Relaxed point defects in K2CuLi13Si4O16 (C2/m)

Each is one defect in a periodic cell, named by the atoms that it adds and removes. Nearby atoms may have rearranged, and its site needn't be the most stable one. Unless it was free, the lattice is the bulk crystal's, which may come from another functional.

O in place of one Cu atom (Cu2K6Li39O49Si12, charge -1), loosely relaxed in r2SCAN:
108
Lattice="-7.6865 0 -7.8179 -7.711 0 7.8399 -7.6987 9.3942 0.011" pbc="T T T"
O -10.999 3.13 -6.444
Li -12.587 6.271 -6.146
O -10.779 6.189 -5.684
O -8.531 1.368 -5.545
O -16.261 8.024 -5.486
Li -6.668 1.559 -5.111
Li -14.374 7.797 -5.072
Si -9.292 0.02 -4.984
Li -9.745 3.131 -4.871
O -13.244 9.347 -4.689
O -13.604 6.181 -4.422
Li -11.552 0.96 -3.865
O -12.093 3.125 -3.947
Li -11.546 5.322 -3.862
Cu -11.541 9.299 -3.885
O -9.443 0.054 -3.364
O -9.45 6.205 -3.363
O -9.816 3.128 -3.006
Si -6.073 3.13 -2.82
Si -13.775 6.218 -2.799
Li -13.763 9.374 -2.791
Li -8.7 1.629 -2.67
Li -13.495 3.128 -2.664
Li -8.702 4.631 -2.67
Li -16.404 4.683 -2.668
Li -16.402 7.83 -2.714
O -6.811 1.757 -2.296
O -6.811 4.503 -2.295
O -14.535 4.864 -2.252
O -14.52 7.605 -2.303
O -12.289 0.071 -2.103
O -12.29 6.19 -2.096
Li -10.457 0.002 -1.653
Li -10.458 6.258 -1.648
Si -10.437 3.134 -1.49
Si -18.135 6.271 -1.522
O -12.063 9.374 -1.526
Si -10.437 9.383 -1.532
O -12.042 3.128 -1.268
Li -5.087 1.589 -1.041
Li -5.088 4.67 -1.039
Li -12.732 7.739 -0.989
Li -20.43 7.916 -0.98
O -2.129 1.361 -0.887
Li -12.757 1.499 -0.907
Li -12.754 4.758 -0.905
O -17.524 4.899 -0.866
O -9.808 1.745 -0.834
O -9.802 4.519 -0.829
O -17.539 7.637 -0.839
O -9.838 8.018 -0.849
K -7.719 0 -0.01
K -7.706 3.13 -0.018
K -15.385 6.269 0.022
K -7.717 6.26 -0.007
K -15.397 3.129 0.095
O -5.571 1.751 0.804
O -5.569 4.506 0.806
O -13.262 1.345 0.929
O -13.263 4.914 0.93
O -13.239 7.649 0.891
O -20.937 8.005 0.901
Li -2.54 1.512 0.981
Li -10.35 1.614 0.985
Li -10.351 4.647 0.987
Li -17.935 4.748 1
Li -18.039 7.742 1.04
Li -10.338 7.913 1.029
Si -4.911 3.127 1.39
Li -12.598 3.129 1.592
Si -12.645 6.283 1.579
O -11.019 6.276 1.555
Si -20.343 9.37 1.59
O -18.718 9.381 1.566
Li -12.601 9.381 1.681
O -3.094 0.071 2.136
O -10.787 3.131 2.103
O -8.558 1.764 2.291
O -8.555 4.497 2.293
O -16.241 4.891 2.301
O -16.273 7.631 2.348
Li -6.711 1.571 2.648
Li -14.377 4.701 2.732
Li -6.708 4.688 2.654
Li -9.353 0.009 2.807
Si -9.306 3.131 2.817
Li -9.353 6.252 2.807
Li -14.386 7.856 2.758
O -5.619 3.129 2.945
Si -17.003 6.24 2.857
O -13.253 6.308 3.142
O -5.922 0.081 3.391
O -13.552 3.129 3.407
Li -11.539 3.131 3.922
Cu -11.552 6.365 3.945
O -9.534 3.129 4.433
O -9.841 6.282 4.732
O -17.542 9.374 4.743
Si -6.089 0.04 5.014
Li -13.774 6.279 5.037
Li -16.415 7.825 5.111
Li -8.718 1.576 5.151
O -14.531 8.049 5.523
O -6.85 1.393 5.565
O -12.303 3.131 5.741
Li -10.495 3.13 6.254
O -12.074 6.279 6.303
K -15.397 9.383 7.847

O in place of one Cu atom (Cu2K6Li39O49Si12, charge -3), loosely relaxed in r2SCAN:
108
Lattice="-7.6865 0 -7.8179 -7.711 0 7.8399 -7.6987 9.3942 0.011" pbc="T T T"
Li -12.586 6.23 -6.065
O -11.035 3.074 -6.016
O -10.773 6.21 -5.753
O -8.516 1.318 -5.614
O -16.241 7.943 -5.591
Li -6.662 1.537 -5.173
Li -14.38 7.766 -5.11
Si -16.966 9.341 -5.039
Li -9.161 3.125 -4.949
O -13.25 9.33 -4.692
O -13.622 6.189 -4.379
Li -11.343 2.595 -4.057
Cu -11.559 9.29 -3.888
Li -11.478 5.188 -3.528
O -9.471 6.221 -3.407
O -16.983 9.342 -3.423
O -9.613 3.092 -3.171
Li -13.712 3.154 -2.964
Si -6.104 3.117 -2.778
Si -13.788 6.233 -2.758
Li -13.809 9.371 -2.791
Li -8.683 1.58 -2.672
Li -8.691 4.631 -2.667
Li -16.4 4.701 -2.735
Li -16.407 7.764 -2.686
O -11.915 3.486 -2.564
O -14.537 7.614 -2.251
O -6.788 1.736 -2.219
O -6.79 4.504 -2.231
O -14.585 4.885 -2.245
O -12.356 0.045 -1.977
O -12.321 6.235 -2.027
Li -10.505 0.05 -1.897
Si -10.524 3.158 -1.621
Li -10.456 6.286 -1.631
O -12.083 9.365 -1.556
Si -18.179 6.233 -1.519
Si -10.461 9.387 -1.538
O -9.766 1.695 -1.086
Li -5.085 1.587 -1.014
Li -12.648 4.521 -1.03
O -9.737 4.563 -1.034
Li -5.073 4.632 -1.005
Li -12.794 7.766 -0.956
Li -20.474 7.895 -0.95
O -2.179 1.368 -0.874
Li -12.689 1.633 -0.926
O -17.553 7.595 -0.87
O -9.847 8.019 -0.884
O -17.609 4.854 -0.834
O -11.629 3.07 -0.258
K -15.378 3.111 -0.06
K -7.809 0.026 -0.031
K -7.753 3.107 0.007
K -7.742 6.202 -0.001
K -15.426 6.261 0.012
K -7.705 9.348 -0.029
Li -10.593 1.757 0.703
Li -10.624 4.438 0.726
O -5.483 1.732 0.819
O -5.464 4.476 0.844
O -13.379 1.292 0.932
O -13.375 4.915 0.909
O -13.273 7.649 0.91
O -20.949 7.952 0.931
Li -2.615 1.513 1.03
Li -18.08 7.766 0.99
Li -10.329 7.839 0.982
Li -18.072 4.666 1.058
Li -12.527 3.096 1.383
O -11.061 6.184 1.447
O -11.06 0.036 1.482
Si -12.683 6.252 1.533
Si -4.975 3.091 1.584
Si -20.38 9.354 1.569
Li -12.564 9.377 1.842
O -10.733 9.357 2.038
O -8.561 1.748 2.311
O -10.809 3.13 2.252
O -8.534 4.474 2.343
O -16.23 4.906 2.266
O -16.296 7.645 2.309
Li -9.409 0.052 2.731
Li -6.732 1.548 2.692
Li -6.702 4.638 2.718
Li -14.357 4.679 2.664
Li -9.397 6.174 2.714
Li -14.406 7.83 2.716
Si -9.302 3.112 2.85
Si -17.023 6.249 2.815
O -5.72 3.069 3.026
O -13.25 6.267 3.121
O -6.005 0.006 3.414
O -13.658 3.108 3.441
Li -11.644 3.118 3.886
Cu -11.559 6.295 3.916
O -9.45 3.106 4.485
O -9.873 6.217 4.734
O -17.559 9.39 4.737
Si -6.084 0.03 5.035
Li -8.695 1.524 5.095
Li -13.78 6.278 5.052
Li -16.424 7.828 5.087
O -6.862 1.402 5.554
O -14.555 8.034 5.555
O -12.295 3.12 5.712
Li -10.478 3.107 6.153
O -12.114 6.265 6.287

O in place of one Cu atom (Cu2K6Li39O49Si12, charge -2, atomic moments summing to 0.9 μB), loosely relaxed in r2SCAN:
108
Lattice="-7.6865 0 -7.8179 -7.711 0 7.8399 -7.6987 9.3942 0.011" pbc="T T T"
O -11.097 3.129 -6.472
Li -12.609 6.251 -6.127
O -10.792 6.196 -5.669
O -8.543 1.354 -5.569
O -16.277 8.016 -5.504
Li -6.694 1.572 -5.113
Li -14.39 7.816 -5.086
Si -9.296 0.017 -4.986
Li -9.867 3.136 -4.801
O -13.252 9.364 -4.695
O -13.657 6.205 -4.431
Li -11.567 1.121 -3.903
O -11.576 3.141 -3.868
Li -11.567 5.159 -3.902
Cu -11.541 9.304 -3.896
O -9.399 0.045 -3.362
O -9.403 6.214 -3.362
Li -13.31 3.134 -2.977
O -9.554 3.128 -2.903
Si -6.063 3.13 -2.793
Si -13.78 6.236 -2.808
Li -13.743 9.387 -2.773
Li -16.387 4.682 -2.684
Li -16.388 7.827 -2.702
Li -8.632 1.577 -2.607
Li -8.634 4.682 -2.607
O -6.772 1.747 -2.262
O -6.772 4.513 -2.262
O -14.506 7.625 -2.284
O -14.531 4.89 -2.239
O -12.289 0.073 -2.121
O -12.289 6.188 -2.119
Li -10.465 0.011 -1.682
Li -10.465 6.249 -1.68
Si -10.351 3.129 -1.466
Si -18.136 6.272 -1.526
O -12.06 9.369 -1.532
Si -10.437 9.382 -1.537
O -11.965 3.129 -1.25
Li -12.797 1.54 -0.955
Li -5.045 1.607 -0.992
Li -12.795 4.719 -0.954
Li -5.045 4.653 -0.991
Li -12.744 7.736 -0.995
Li -20.442 7.919 -0.985
O -2.13 1.359 -0.894
O -17.528 4.902 -0.871
O -9.841 8.017 -0.855
O -9.779 1.712 -0.798
O -9.779 4.547 -0.799
O -17.539 7.637 -0.844
K -7.697 0.005 0.008
K -7.687 3.131 0.014
K -15.396 6.272 0.02
K -7.698 6.255 0.007
K -7.697 9.382 0.009
K -15.418 3.131 0.064
O -5.584 1.715 0.812
O -5.583 4.543 0.814
O -13.277 1.353 0.919
O -13.277 4.907 0.918
O -13.255 7.641 0.889
O -20.953 8.012 0.899
Li -2.603 1.534 0.986
Li -10.351 1.608 0.997
Li -18.003 4.726 1.007
Li -10.351 4.652 0.996
Li -18.044 7.74 1.041
Li -10.345 7.914 1.031
Si -5.032 3.129 1.499
Li -12.607 3.13 1.567
Si -12.661 6.275 1.57
O -11.038 6.28 1.557
Si -20.359 9.379 1.581
O -18.736 9.374 1.569
Li -4.922 0.008 1.693
O -10.824 3.131 2.119
O -3.105 0.066 2.151
O -8.621 1.745 2.278
O -8.62 4.514 2.278
O -16.256 4.905 2.273
O -16.288 7.638 2.327
Li -6.767 1.571 2.629
Li -6.765 4.688 2.631
Li -14.405 4.688 2.727
Li -14.402 7.838 2.743
Si -9.329 3.13 2.805
Li -9.361 6.261 2.799
Li -17.059 9.393 2.811
O -5.863 3.128 2.916
Si -17.009 6.244 2.854
O -13.265 6.289 3.134
O -5.974 0.055 3.385
O -13.573 3.13 3.426
Li -11.557 3.131 3.92
Cu -11.554 6.345 3.932
O -9.533 3.13 4.426
O -9.842 6.281 4.729
O -17.54 9.372 4.74
Si -6.093 0.025 5.008
Li -8.701 1.577 5.135
Li -13.755 6.267 5.057
Li -16.4 7.826 5.125
O -14.517 8.029 5.545
O -6.845 1.37 5.58
O -12.278 3.131 5.732
Li -10.492 3.13 6.26
O -12.073 6.284 6.298

O in place of one Si atom (Cu3K6Li39O49Si11, charge -2), loosely relaxed in r2SCAN:
108
Lattice="-7.6865 0 -7.8179 -7.711 0 7.8399 -7.6987 9.3942 0.011" pbc="T T T"
Li -12.605 6.258 -6.258
O -11.012 3.167 -6.125
O -8.534 1.342 -5.565
O -16.26 8.007 -5.575
Li -14.398 7.848 -5.155
Li -6.693 1.603 -5.149
Si -16.995 9.384 -5.04
Li -9.466 3.137 -4.871
O -13.333 3.162 -4.689
O -13.302 9.39 -4.717
O -13.583 6.314 -4.473
Li -11.586 6.167 -3.986
Li -11.552 0.127 -3.925
Cu -11.584 9.384 -3.928
O -9.539 6.315 -3.458
O -17.246 9.353 -3.432
O -9.381 3.108 -2.998
Li -13.607 3.243 -2.859
Si -13.853 6.311 -2.859
Li -6.079 0.038 -2.799
Si -6.103 3.155 -2.81
Li -16.487 4.713 -2.759
Li -8.663 1.474 -2.569
Li -8.754 4.756 -2.586
Li -16.462 7.832 -2.624
O -14.683 4.983 -2.424
O -6.769 1.76 -2.272
O -6.821 4.53 -2.254
O -14.575 7.689 -2.313
O -12.363 6.319 -2.158
O -20.084 9.318 -2.145
Cu -10.734 3.289 -1.855
Li -10.519 6.418 -1.757
Li -18.201 9.244 -1.66
O -4.422 0.034 -1.519
Si -2.8 0.057 -1.549
Si -18.193 6.205 -1.513
O -12.471 3.249 -1.34
Li -12.579 1.459 -0.964
Li -5.086 1.688 -0.987
Li -5.126 4.62 -0.961
Li -12.789 7.79 -1.02
Li -20.511 7.861 -0.992
O -2.188 1.421 -0.891
O -10.635 1.599 -0.896
O -17.573 4.838 -0.872
O -10.036 4.831 -0.942
O -17.586 7.558 -0.85
O -9.881 8.08 -0.885
Li -12.372 4.941 -0.848
O -9.296 1.047 -0.728
K -15.106 3.171 -0.267
K -7.846 3.156 -0.104
K -15.391 6.247 -0.034
K -7.766 6.27 0.026
K -15.061 9.339 0.179
O -13.282 1.348 0.881
O -5.498 1.802 0.88
O -5.544 4.51 0.892
Li -10.378 4.656 0.908
O -13.23 4.939 0.91
O -13.189 7.647 0.875
O -20.973 8.032 0.867
Li -10.267 1.541 0.961
Li -2.605 1.608 1.013
Li -17.968 4.693 1.028
Li -17.992 7.83 0.974
Li -10.352 7.889 0.972
Li -12.573 3.118 1.439
Li -4.895 0.066 1.622
Si -12.632 6.29 1.588
O -11.009 6.275 1.61
Si -20.377 9.39 1.57
O -18.756 9.381 1.634
Si -4.95 3.159 1.654
O -10.787 3.124 2.027
O -3.094 0.016 2.055
O -18.483 6.289 2.055
O -8.561 1.768 2.338
O -8.578 4.519 2.273
O -16.235 4.954 2.251
O -16.25 7.68 2.27
Li -14.393 4.696 2.67
Li -6.696 4.683 2.716
Li -14.402 7.813 2.742
Li -9.357 0.02 2.786
Li -6.707 1.649 2.823
Si -9.327 3.148 2.779
Si -17.003 6.3 2.772
Li -9.37 6.264 2.798
O -13.286 6.297 3.131
O -13.601 3.161 3.407
O -13.616 9.387 3.352
Li -11.598 3.158 3.865
Cu -11.601 6.32 3.951
O -9.605 3.16 4.389
O -9.908 0.034 4.721
O -9.904 6.253 4.733
Li -8.786 1.586 5.038
Li -13.816 6.24 5.05
Si -13.873 9.364 4.968
Li -16.489 7.873 5.113
O -6.961 1.32 5.428
O -14.631 7.987 5.471
O -12.307 3.172 5.705
Li -10.511 3.141 6.188
O -12.132 6.231 6.311
K -7.734 0.048 7.786

O in place of one Si atom (Cu3K6Li39O49Si11, charge -4), loosely relaxed in r2SCAN:
108
Lattice="-7.6865 0 -7.8179 -7.711 0 7.8399 -7.6987 9.3942 0.011" pbc="T T T"
O -11.052 3.171 -6.247
Li -12.587 6.271 -6.221
O -8.519 1.317 -5.667
O -16.257 8.002 -5.559
Li -6.723 1.624 -5.159
Li -14.392 7.838 -5.162
Si -9.28 0.004 -5.056
Li -9.409 3.151 -5.043
O -5.635 0.014 -4.735
O -13.551 6.308 -4.489
Li -11.496 5.731 -3.894
Cu -11.617 9.355 -3.931
Li -11.47 0.53 -3.837
O -9.474 6.3 -3.467
O -17.192 9.393 -3.431
O -9.358 3.11 -3.288
Li -13.675 3.218 -2.963
Si -13.816 6.29 -2.873
Li -6.122 0.038 -2.813
Si -6.155 3.152 -2.793
Li -16.537 4.742 -2.749
Li -16.462 7.862 -2.597
Li -8.788 1.579 -2.496
Cu -11.02 3.126 -2.548
O -14.743 5.008 -2.515
Li -8.945 4.659 -2.435
O -6.802 1.752 -2.255
O -14.538 7.678 -2.323
O -6.85 4.522 -2.225
O -12.341 6.266 -2.15
O -20.087 9.391 -2.109
Li -10.445 6.439 -1.702
O -12.58 3.202 -1.553
Li -18.181 9.324 -1.571
O -4.444 0.024 -1.491
Si -2.822 0.066 -1.543
Si -18.215 6.226 -1.507
Li -5.118 1.69 -0.998
Li -5.185 4.634 -0.984
Li -12.727 7.724 -1.012
Li -20.54 7.889 -1.009
O -2.217 1.442 -0.917
Li -12.338 1.551 -0.922
Li -11.879 4.736 -0.922
O -17.582 4.854 -0.893
O -9.877 8.125 -0.861
O -10.452 1.783 -0.803
O -17.578 7.557 -0.838
O -9.861 5.047 -0.724
O -9.254 0.891 -0.566
K -14.92 3.186 -0.423
K -8.058 3.153 -0.14
K -15.348 6.207 -0.077
K -7.696 6.273 0.015
K -14.93 9.297 0.056
O -5.582 4.524 0.85
O -13.253 1.377 0.882
O -5.531 1.781 0.852
O -13.173 4.891 0.915
O -13.176 7.605 0.878
O -20.987 8.054 0.866
Li -10.234 1.528 1.005
Li -2.592 1.597 0.987
Li -17.964 4.716 0.995
Li -10.254 4.744 1.009
Li -17.939 7.86 0.986
Li -10.321 7.851 0.994
Li -12.54 3.126 1.46
Si -12.691 0.011 1.558
Si -4.993 3.162 1.588
Si -12.633 6.249 1.607
Li -4.874 0.039 1.667
O -18.774 9.372 1.664
O -11.024 6.303 1.756
O -3.084 0.037 2.071
O -10.807 3.142 2.106
O -16.223 4.979 2.149
O -18.474 6.274 2.068
O -16.249 7.693 2.26
O -8.596 1.776 2.418
O -8.603 4.534 2.364
Li -14.426 4.669 2.659
Li -6.726 4.697 2.731
Li -14.394 7.819 2.718
Li -9.356 0.018 2.797
Li -6.727 1.627 2.773
Si -9.351 3.16 2.847
Si -16.984 6.294 2.761
Li -9.374 6.289 2.853
O -5.709 3.158 3.046
O -13.353 6.267 3.127
O -13.585 9.386 3.345
O -13.629 3.157 3.426
Li -11.64 3.186 3.889
Cu -11.654 6.36 3.962
O -9.642 3.172 4.453
O -9.95 0.015 4.723
O -9.943 6.291 4.742
Li -8.849 1.576 5.025
Li -13.893 6.223 5.027
Si -13.86 9.387 4.958
Li -16.471 7.869 5.127
O -7.059 1.287 5.335
O -14.59 7.994 5.476
O -12.344 3.171 5.711
Li -10.54 3.158 6.217
O -12.151 6.25 6.35
K -7.719 0.086 7.747

O in place of one Si atom (Cu3K6Li39O49Si11, charge -6), loosely relaxed in r2SCAN:
108
Lattice="-7.6865 0 -7.8179 -7.711 0 7.8399 -7.6987 9.3942 0.011" pbc="T T T"
O -13.375 7.943 -6.755
O -10.831 3.098 -6.322
Li -12.597 6.183 -6.017
O -10.77 6.128 -5.62
O -16.276 8.179 -5.46
O -8.469 1.45 -5.369
Li -14.81 7.067 -5.38
Li -6.539 1.651 -5.078
Li -9.335 3.095 -5.013
Si -9.265 0.124 -4.886
O -5.278 0.144 -4.589
O -12.789 3.085 -4.555
O -13.469 6.234 -4.298
Li -11.498 0.172 -3.76
Li -11.498 6.253 -3.793
Cu -11.334 3.112 -3.508
O -9.508 0.024 -3.276
O -9.483 6.203 -3.312
Li -13.928 3.088 -3.068
Li -13.635 9.387 -2.848
Si -6.148 3.16 -2.698
Si -13.726 6.292 -2.701
O -9.804 3.127 -2.627
Li -16.441 7.774 -2.628
Li -8.79 1.64 -2.442
O -6.903 1.738 -2.359
Li -8.801 4.617 -2.444
O -6.922 4.55 -2.26
O -14.552 7.629 -2.228
O -14.342 1.279 -2.077
O -14.343 4.935 -2.092
O -12.23 6.366 -1.995
O -19.922 9.26 -1.954
O -4.846 3.148 -1.732
K -16.039 3.115 -1.626
O -12.151 9.352 -1.583
Si -10.517 9.362 -1.637
Si -18.214 6.227 -1.518
Li -10.437 6.268 -1.494
Li -10.442 0.001 -1.399
O -12.017 3.112 -1.159
Li -12.789 1.451 -0.965
Li -12.781 4.775 -0.988
O -2.373 1.331 -0.87
O -17.513 7.557 -0.851
Li -12.776 7.805 -0.893
Li -4.979 1.578 -0.824
Si -10.395 3.145 -0.785
Li -5.037 4.666 -0.783
O -17.745 4.872 -0.788
Li -20.478 7.867 -0.776
O -9.877 8.048 -0.837
O -9.65 1.635 -0.67
O -9.676 4.674 -0.718
K -7.556 0.044 -0.25
K -7.588 6.238 -0.213
K -15.452 6.081 0.035
K -15.471 0.164 0.074
Li -12.552 3.084 0.721
K -7.788 3.118 0.741
O -13.256 1.251 0.922
Li -2.643 1.494 0.941
O -13.259 4.991 0.904
O -13.36 7.731 0.933
O -5.418 1.752 1.02
O -10.693 3.193 1.015
O -5.424 4.465 1.044
Li -17.969 4.695 1.03
Li -17.881 7.639 1.034
Li -10.25 7.99 1.041
Li -9.969 4.967 1.111
Li -9.974 1.371 1.205
O -18.749 9.178 1.447
Si -12.732 6.373 1.607
O -11.11 6.448 1.594
Si -4.748 3.107 1.669
Si -20.342 9.307 1.674
Li -4.912 0.035 1.802
O -8.327 0.765 2.112
O -8.365 5.409 2.102
O -3.066 0.122 2.212
O -16.284 7.421 2.305
O -16.24 4.758 2.404
Li -14.9 8.61 2.488
Li -14.346 4.635 2.658
Li -6.775 1.625 2.848
Li -11.605 3.464 2.83
Li -9.48 6.583 2.842
Li -17.303 9.032 2.839
Li -6.835 4.604 2.91
Si -16.986 6.107 2.916
O -13.303 6.238 3.159
Li -9.089 4.133 3.421
O -13.534 3.23 3.532
O -13.468 9.385 3.547
Li -8.933 1.795 3.605
O -7.66 3.087 3.612
Cu -11.554 1.352 3.83
Cu -11.63 6.095 3.95
O -10.439 2.848 4.094
O -9.955 6.242 4.736
O -17.594 9.266 4.706
Li -13.853 6.255 5.013
Si -13.727 9.32 5.145
Li -16.439 7.853 5.178
O -14.554 7.99 5.637
Li -10.817 3.046 5.9
O -12.159 6.298 6.364

O in place of one Si atom (Cu3K6Li39O49Si11, charge -3, atomic moments summing to 0.9 μB), loosely relaxed in r2SCAN:
108
Lattice="-7.6865 0 -7.8179 -7.711 0 7.8399 -7.6987 9.3942 0.011" pbc="T T T"
Li -12.598 6.258 -6.253
O -11.022 3.166 -6.197
O -8.521 1.327 -5.627
O -16.26 8.006 -5.567
Li -6.691 1.628 -5.181
Li -14.396 7.844 -5.166
Si -9.286 0.001 -5.055
Li -9.434 3.141 -4.947
O -5.622 0.003 -4.73
O -13.313 3.165 -4.688
O -13.552 6.325 -4.479
Li -11.553 6.048 -3.963
Li -11.519 0.213 -3.897
Cu -11.613 9.367 -3.918
O -9.514 6.308 -3.468
O -17.228 9.372 -3.435
O -9.4 3.116 -3.154
Li -13.604 3.242 -2.865
Si -13.844 6.31 -2.869
Li -6.122 0.05 -2.805
Si -6.141 3.155 -2.78
Li -16.472 7.857 -2.6
Li -8.735 1.539 -2.53
Li -8.806 4.707 -2.542
O -14.721 5 -2.488
O -14.565 7.69 -2.317
O -6.793 1.757 -2.235
O -6.84 4.532 -2.21
O -12.365 6.302 -2.146
O -20.086 9.358 -2.124
Cu -10.793 3.344 -1.984
Li -10.488 6.39 -1.729
Li -18.192 9.305 -1.591
O -4.43 0.036 -1.481
Si -2.81 0.053 -1.538
Si -18.205 6.212 -1.508
O -12.559 3.237 -1.352
Li -5.111 1.692 -0.974
Li -5.158 4.622 -0.955
Li -12.767 7.771 -1.013
Li -20.519 7.873 -0.992
O -2.188 1.421 -0.904
Li -12.444 1.487 -0.936
O -17.571 4.843 -0.887
O -9.957 4.865 -0.872
O -9.879 8.085 -0.878
O -10.561 1.697 -0.78
Li -12.263 4.9 -0.841
O -17.584 7.556 -0.845
O -9.267 0.97 -0.658
K -15.056 3.158 -0.357
K -7.945 3.136 -0.1
K -15.371 6.227 -0.059
K -7.759 6.242 0.02
K -15.007 9.327 0.135
O -13.273 1.345 0.876
O -5.527 1.8 0.893
O -5.571 4.512 0.893
Li -10.326 4.678 0.926
O -13.212 4.932 0.901
O -13.179 7.633 0.878
O -20.981 8.031 0.873
Li -10.23 1.51 1.009
Li -2.577 1.603 0.998
Li -17.951 4.699 1.008
Li -17.961 7.839 0.979
Li -10.341 7.877 0.981
Li -12.49 3.112 1.229
Li -4.884 0.062 1.635
Si -4.961 3.163 1.642
Si -12.625 6.276 1.593
Si -20.383 9.388 1.571
O -11.007 6.28 1.652
O -18.766 9.361 1.658
O -10.796 3.129 2.048
O -3.087 0.02 2.055
O -18.476 6.281 2.053
O -16.22 4.966 2.195
O -8.586 4.523 2.326
O -16.246 7.68 2.264
O -8.576 1.766 2.399
Li -14.39 4.665 2.636
Li -14.397 7.81 2.741
Li -9.358 0.006 2.804
Li -6.703 1.647 2.833
Si -9.347 3.153 2.81
Li -6.702 4.683 2.76
Si -16.991 6.29 2.762
Li -9.374 6.275 2.819
O -13.307 6.28 3.127
O -13.582 9.374 3.348
O -13.641 3.16 3.442
Li -11.66 3.163 3.843
Cu -11.624 6.335 3.957
O -9.647 3.166 4.415
O -9.939 0.014 4.726
O -9.928 6.275 4.736
Li -8.828 1.576 5.011
Li -13.841 6.225 5.05
Si -13.866 9.375 4.961
Li -8.835 4.725 5.053
Li -16.484 7.864 5.128
O -7.024 1.297 5.362
O -14.608 7.986 5.466
O -12.333 3.171 5.72
Li -10.532 3.144 6.191
O -12.142 6.234 6.341
K -7.719 0.049 7.764

O in place of one Si atom (Cu3K6Li39O49Si11, charge -5, atomic moments summing to 0.9 μB), loosely relaxed in r2SCAN:
108
Lattice="-7.6865 0 -7.8179 -7.711 0 7.8399 -7.6987 9.3942 0.011" pbc="T T T"
O -13.329 7.913 -6.781
O -10.869 3.1 -6.173
Li -12.608 6.161 -6.003
O -10.778 6.147 -5.624
O -16.268 8.162 -5.468
O -8.545 1.442 -5.447
Li -14.847 6.986 -5.377
Li -6.633 1.593 -5.1
Si -9.292 0.095 -4.913
Li -9.416 3.104 -4.823
O -5.302 0.164 -4.624
O -13.048 3.099 -4.587
O -13.494 6.195 -4.272
Li -11.516 0.108 -3.769
Li -11.513 6.202 -3.79
Cu -11.591 3.103 -3.472
O -9.517 0.009 -3.3
O -9.496 6.234 -3.321
Li -14.101 3.098 -2.865
Li -13.668 9.366 -2.884
O -9.905 3.115 -2.823
Si -6.102 3.128 -2.802
Si -13.737 6.277 -2.671
O -6.935 1.747 -2.555
O -6.928 4.517 -2.583
Li -8.827 4.572 -2.561
Li -16.423 7.769 -2.649
Li -8.826 1.667 -2.524
O -14.543 7.633 -2.221
O -14.379 1.272 -2.033
O -14.379 4.936 -2.033
O -12.229 6.344 -1.987
O -19.931 9.251 -1.958
O -4.813 3.123 -1.817
O -4.46 0.019 -1.687
Si -2.829 0.039 -1.687
Si -18.191 6.189 -1.533
Li -10.406 6.266 -1.52
Li -18.117 9.389 -1.432
O -12.023 3.105 -1.192
Li -12.778 1.423 -0.972
Li -12.77 4.783 -0.969
O -2.433 1.403 -0.855
O -17.529 7.531 -0.869
Li -12.704 7.839 -0.932
O -9.926 8.098 -0.897
Li -4.638 1.636 -0.761
Si -10.399 3.142 -0.811
O -9.608 4.621 -0.801
O -17.775 4.815 -0.774
Li -20.427 7.832 -0.798
O -9.62 1.664 -0.747
Li -4.662 4.577 -0.741
K -15.717 3.091 -0.643
K -7.405 0.187 -0.287
K -7.372 6.019 -0.284
K -7.774 9.377 0.049
K -15.429 6.215 0.065
Li -12.566 3.046 0.73
O -13.295 1.231 0.882
K -7.814 3.095 0.855
O -10.695 3.198 0.949
O -13.271 4.958 0.905
O -13.285 7.72 0.893
Li -2.596 1.521 1.034
O -5.38 1.749 0.969
O -5.387 4.457 0.975
Li -9.881 4.957 1.049
Li -17.914 7.663 1.025
Li -10.325 7.984 0.984
Li -17.964 4.676 1.1
Li -9.942 1.386 1.171
O -11.074 6.369 1.531
O -18.75 9.239 1.452
Si -12.702 6.346 1.57
Si -20.353 9.302 1.644
Si -4.797 3.103 1.686
Li -4.942 0.045 1.81
O -8.339 0.832 2.142
O -8.337 5.372 2.121
O -3.098 0.065 2.201
O -16.299 7.456 2.31
O -16.246 4.772 2.397
Li -14.958 8.689 2.513
Li -11.462 3.676 2.637
Li -14.325 4.622 2.77
Li -9.495 6.573 2.773
Li -17.33 9.066 2.815
Si -16.992 6.13 2.91
Li -6.865 1.667 3.045
Li -6.891 4.562 3.066
O -13.25 6.241 3.131
O -13.318 3.093 3.434
O -5.812 0.011 3.555
Li -9.134 4.313 3.685
Cu -11.773 1.582 3.764
Li -9.03 1.709 3.791
O -7.844 3.098 3.862
O -10.501 2.894 3.989
Cu -11.603 6.124 3.961
O -9.883 0.022 4.664
O -9.904 6.162 4.728
Li -13.863 6.268 4.942
Li -16.465 7.893 5.157
Si -13.752 9.321 5.168
O -14.569 7.974 5.631
Li -10.671 3.09 5.842
O -12.139 6.256 6.305
